Relaxed point defects in TcMo5Si6Ge6 (Cmm2)

Each is one defect in a periodic cell, named by the atoms that it adds and removes. Nearby atoms may have rearranged, and its site needn't be the most stable one. Unless it was free, the lattice is the bulk crystal's, which may come from another functional.

One interstitial H atom (Ge24HMo20Si24Tc4, net moment 1.1 μB), relaxed in r2SCAN with the lattice free:
73
Lattice="-6.8212 0 -7.64 -6.8213 0 7.64 10.2319 10.3307 0" pbc="T T T"
Si -6.821 0 -7.558
Ge -8.454 0 -4.675
Ge -5.153 0 -4.645
Ge -5.116 3.459 -4.614
Ge -1.709 3.457 -4.616
Ge -1.728 6.86 -4.633
Ge 1.724 6.862 -4.635
Ge -6.819 1.724 -3.057
Ge -0.001 8.475 -3.089
Ge 3.412 8.608 -3.057
Ge -3.411 1.708 -3.019
Ge -3.413 5.156 -3.018
Ge -0.002 5.161 -3.023
H -10.232 0 -2.644
Mo -11.966 0 -1.874
Mo -8.498 0 -1.874
Mo -5.153 0 -1.869
Mo -1.669 0 -1.869
Mo -8.512 3.435 -1.886
Mo -5.13 3.43 -1.885
Mo -1.692 3.43 -1.885
Mo 1.691 3.434 -1.887
Mo -5.102 6.901 -1.885
Mo -1.721 6.896 -1.886
Mo 1.719 6.897 -1.887
Mo 5.102 6.901 -1.885
Si -10.232 0 0.033
Si -3.411 0 0.002
Si -8.521 1.729 -0.003
Si -5.123 1.727 -0.003
Si -1.698 1.727 -0.003
Si 1.699 1.728 -0.003
Si -10.232 3.442 -0.001
Si -3.411 3.439 -0.006
Si -6.82 3.459 -0.009
Si -0.001 3.458 -0.009
Si -5.116 5.165 -0.015
Si -1.705 5.164 -0.013
Si 1.705 5.165 -0.011
Si -3.412 6.871 -0.009
Si -0.001 6.889 -0.001
Si 3.412 6.873 -0.009
Si 6.821 6.892 -0.006
Si -5.109 8.604 -0.003
Si -1.711 8.602 -0.003
Si 1.711 8.603 -0.003
Si 5.109 8.604 -0.003
Si -6.822 0 0.082
Tc -6.825 1.812 1.833
Tc 0.003 1.811 1.833
Tc -3.408 8.519 1.833
Tc 3.407 8.52 1.833
Mo -10.233 1.722 1.881
Mo -3.41 1.722 1.88
Mo -6.824 5.176 1.873
Mo -3.408 5.155 1.873
Mo 0.003 5.177 1.873
Mo 3.407 5.154 1.873
Mo 0 8.609 1.881
Mo 6.821 8.609 1.88
Ge -8.49 0 2.995
Ge -5.189 0 2.965
Ge -5.135 3.469 3.005
Ge -1.683 3.471 3.007
Ge -1.702 6.874 3.024
Ge 1.705 6.872 3.026
Ge -6.823 1.723 4.583
Ge -3.41 1.856 4.551
Ge -3.409 5.17 4.617
Ge 0.002 5.175 4.622
Ge 0 8.623 4.621
Ge 3.408 8.607 4.583
Si -1.706 5.167 7.627
